Relaxed structures from a DFT study of CH2C(C)CH adsorbed on Mo(111)

They can include metastable forms and reference structures, such as a clean host or a free molecule. Learned potentials proposed many of the starting structures, and made any amorphous part.

A slab (C4H3Mo84), relaxed in rev-vdW-DF2 with the first 42 atoms held:
91
Lattice="11.7814 0 0 -5.8907 10.203 0 0 0 25" pbc="T T F"
Mo 9.257 0.486 6
Mo 1.683 1.943 6
Mo 5.891 3.401 6
Mo -1.683 4.859 6
Mo 2.525 6.316 6
Mo 6.732 7.774 6
Mo -0.841 9.231 6
Mo 6.732 0.972 6.909
Mo -0.841 2.429 6.909
Mo 3.366 3.887 6.909
Mo 7.574 5.344 6.909
Mo 0 6.802 6.909
Mo 4.208 8.26 6.909
Mo -3.366 9.717 6.909
Mo 0 0 7.818
Mo 4.208 1.458 7.818
Mo 8.415 2.915 7.818
Mo 0.842 4.373 7.818
Mo 5.049 5.83 7.818
Mo -2.525 7.288 7.818
Mo 1.683 8.745 7.818
Mo 9.257 0.486 8.727
Mo 1.683 1.943 8.727
Mo 5.891 3.401 8.727
Mo -1.683 4.859 8.727
Mo 2.525 6.316 8.727
Mo 6.732 7.774 8.727
Mo -0.841 9.231 8.727
Mo 6.732 0.972 9.636
Mo -0.841 2.429 9.636
Mo 3.366 3.887 9.636
Mo 7.574 5.344 9.636
Mo 0 6.802 9.636
Mo 4.208 8.26 9.636
Mo -3.366 9.717 9.636
Mo 0 0 10.545
Mo 4.208 1.458 10.545
Mo 8.415 2.915 10.545
Mo 0.842 4.373 10.545
Mo 5.049 5.83 10.545
Mo -2.525 7.288 10.545
Mo 1.683 8.745 10.545
Mo 9.259 0.477 11.462
Mo 1.686 1.941 11.471
Mo 5.887 3.41 11.463
Mo -1.683 4.859 11.462
Mo 2.527 6.317 11.469
Mo 6.732 7.774 11.458
Mo -0.852 9.228 11.465
Mo 6.727 0.964 12.38
Mo -0.836 2.429 12.386
Mo 3.371 3.889 12.408
Mo 7.579 5.331 12.36
Mo -0.006 6.795 12.408
Mo 4.202 8.248 12.398
Mo -3.362 9.723 12.388
Mo 4.197 1.461 13.305
Mo 8.412 2.902 13.281
Mo 0.85 4.374 13.302
Mo 5.064 5.844 13.337
Mo -2.542 7.273 13.316
Mo 1.659 8.736 13.293
Mo 5.893 10.194 13.296
Mo 5.878 3.397 14.246
Mo -1.665 4.842 14.248
Mo 6.757 7.782 14.198
Mo 9.267 0.494 14.252
Mo 1.683 1.944 14.284
Mo 2.514 6.293 14.268
Mo -0.854 9.229 14.259
Mo 6.729 0.963 15
Mo -0.841 2.454 15.021
Mo 7.603 5.234 15.047
Mo -0.033 6.789 15.039
Mo 3.394 3.904 15.053
Mo 4.084 8.255 15.066
Mo -3.295 9.753 15.089
Mo 11.738 0 15.743
Mo 4.257 1.507 15.775
Mo 8.421 2.825 15.76
Mo 0.847 4.369 15.755
Mo -2.698 7.283 15.83
Mo 1.613 8.749 15.763
Mo 5.202 5.886 15.851
C 5.878 8.037 16.174
C 7.324 6.213 16.977
C 7.043 7.649 16.955
C -3.769 8.616 17.429
H -4.088 9.667 17.568
H 7.684 5.787 17.926
H -3.073 8.312 18.226

A slab (C4H3Mo84), relaxed in rev-vdW-DF2 with the first 42 atoms held:
91
Lattice="11.7814 0 0 -5.8907 10.203 0 0 0 25" pbc="T T F"
Mo 9.257 0.486 6
Mo 1.683 1.943 6
Mo 5.891 3.401 6
Mo -1.683 4.859 6
Mo 2.525 6.316 6
Mo 6.732 7.774 6
Mo -0.841 9.231 6
Mo 6.732 0.972 6.909
Mo -0.841 2.429 6.909
Mo 3.366 3.887 6.909
Mo 7.574 5.344 6.909
Mo 0 6.802 6.909
Mo 4.208 8.26 6.909
Mo -3.366 9.717 6.909
Mo 0 0 7.818
Mo 4.208 1.458 7.818
Mo 8.415 2.915 7.818
Mo 0.842 4.373 7.818
Mo 5.049 5.83 7.818
Mo -2.525 7.288 7.818
Mo 1.683 8.745 7.818
Mo 9.257 0.486 8.727
Mo 1.683 1.943 8.727
Mo 5.891 3.401 8.727
Mo -1.683 4.859 8.727
Mo 2.525 6.316 8.727
Mo 6.732 7.774 8.727
Mo -0.841 9.231 8.727
Mo 6.732 0.972 9.636
Mo -0.841 2.429 9.636
Mo 3.366 3.887 9.636
Mo 7.574 5.344 9.636
Mo 0 6.802 9.636
Mo 4.208 8.26 9.636
Mo -3.366 9.717 9.636
Mo 0 0 10.545
Mo 4.208 1.458 10.545
Mo 8.415 2.915 10.545
Mo 0.842 4.373 10.545
Mo 5.049 5.83 10.545
Mo -2.525 7.288 10.545
Mo 1.683 8.745 10.545
Mo 6.725 7.771 11.442
Mo 9.26 0.483 11.46
Mo 1.689 1.945 11.464
Mo 5.892 3.41 11.47
Mo -1.679 4.862 11.466
Mo 2.524 6.32 11.476
Mo -0.844 9.23 11.46
Mo 6.727 0.969 12.388
Mo -0.841 2.429 12.403
Mo 3.36 3.892 12.404
Mo 7.586 5.343 12.389
Mo -0.005 6.806 12.402
Mo 4.208 8.261 12.396
Mo -3.363 9.718 12.359
Mo 0.015 0.01 13.293
Mo 4.196 1.451 13.291
Mo 8.422 2.901 13.283
Mo 0.839 4.382 13.305
Mo 5.064 5.839 13.309
Mo -2.543 7.292 13.281
Mo 1.676 8.741 13.295
Mo 6.755 7.793 14.208
Mo 9.253 0.492 14.257
Mo 1.669 1.954 14.262
Mo 5.854 3.397 14.267
Mo -1.666 4.886 14.269
Mo 2.511 6.318 14.3
Mo -0.869 9.212 14.273
Mo 6.718 0.972 15.002
Mo -0.847 2.424 15.03
Mo 3.345 3.89 15.041
Mo 7.639 5.221 15.043
Mo 4.187 8.312 15.021
Mo -0.04 6.824 15.052
Mo -3.363 9.772 15.069
Mo 1.656 8.754 15.749
Mo 4.249 1.482 15.76
Mo 8.42 2.862 15.758
Mo 0.843 4.381 15.752
Mo 5.089 5.88 15.754
Mo -5.845 10.128 15.811
Mo -2.605 7.392 15.922
C 6.98 6.908 16.173
C -4.311 9.171 17.087
C -4.327 7.729 17.292
H -3.905 9.729 17.95
C -3.431 7.077 18.173
H 8.248 6.008 18.365
H -2.867 7.662 18.905
